Relaxed point defects in Y5SnTe5 (C2/m)

Each is one defect in a periodic cell, named by the atoms that it adds and removes. Nearby atoms may have rearranged, and its site needn't be the most stable one. Unless it was free, the lattice is the bulk crystal's, which may come from another functional.

One interstitial Ca atom (CaSn6Te30Y30), relaxed in r2SCAN+rVV10 with the lattice free:
67
Lattice="-13.7534 0 0.0105 9.6163 -9.2338 -8.2465 -9.6163 -9.2338 8.2465" pbc="T T T"
Y -4.159 -9.252 -8.211
Te 6.846 -9.252 -6.859
Y 0.058 -9.252 -6.838
Te -2.768 -9.252 -5.472
Y 4.062 -9.252 -5.548
Te 4.103 -6.177 -5.484
Te -5.513 -12.333 -4.134
Te 1.364 -9.252 -4.14
Te -5.513 -6.171 -4.134
Te -1.376 -12.327 -2.795
Te -8.258 -9.252 -2.797
Te -1.376 -6.177 -2.795
Y -1.372 -15.379 -2.703
Y -8.205 -12.332 -2.729
Y -1.335 -9.252 -2.731
Y -8.205 -6.172 -2.729
Y -1.372 -3.125 -2.703
Te -4.144 -15.411 -1.411
Te -11.014 -12.325 -1.44
Y -4.193 -12.331 -1.399
Y -11.084 -9.252 -1.431
Te -4.118 -9.252 -1.421
Te -11.014 -6.179 -1.44
Y -4.193 -6.173 -1.399
Te -4.144 -3.093 -1.411
Y -11.065 -15.379 -1.344
Y -11.065 -3.125 -1.344
Y -6.867 -9.252 -0.058
Y -6.888 -15.404 -0.013
Sn -0.008 -15.411 -0.016
Sn -6.881 -12.327 -0.017
Y -0.001 -12.333 -0.02
Sn 0.012 -9.252 -0.036
Sn -6.881 -6.177 -0.017
Y -0.001 -6.171 -0.02
Y -6.888 -3.1 -0.013
Sn -0.008 -3.093 -0.016
Sn -6.901 -0.018 0.003
Y -9.578 -12.359 1.322
Te -9.659 -9.252 1.341
Y -2.651 -9.252 1.339
Y -9.578 -6.145 1.322
Te -9.629 -15.413 1.418
Y -2.696 -15.407 1.366
Te -2.745 -12.327 1.378
Te -2.745 -6.177 1.378
Te -9.629 -3.091 1.418
Y -2.696 -3.097 1.366
Y -12.437 -15.406 2.707
Y -5.517 -12.359 2.67
Y -12.467 -9.252 2.688
Te -5.459 -9.252 2.735
Y -5.517 -6.145 2.67
Y -12.437 -3.098 2.707
Te -12.372 -12.326 2.762
Te -12.372 -6.178 2.762
Te -5.513 -3.093 2.762
Te -8.253 -12.387 4.107
Te -15.129 -9.252 4.112
Ca -8.253 -9.252 4.107
Te -8.253 -6.117 4.107
Te -17.887 -12.326 5.462
Y -17.792 -9.252 5.536
Te -11.046 -9.252 5.478
Te -17.887 -6.178 5.462
Te -20.6 -9.252 6.883
Y -13.854 -9.252 6.875
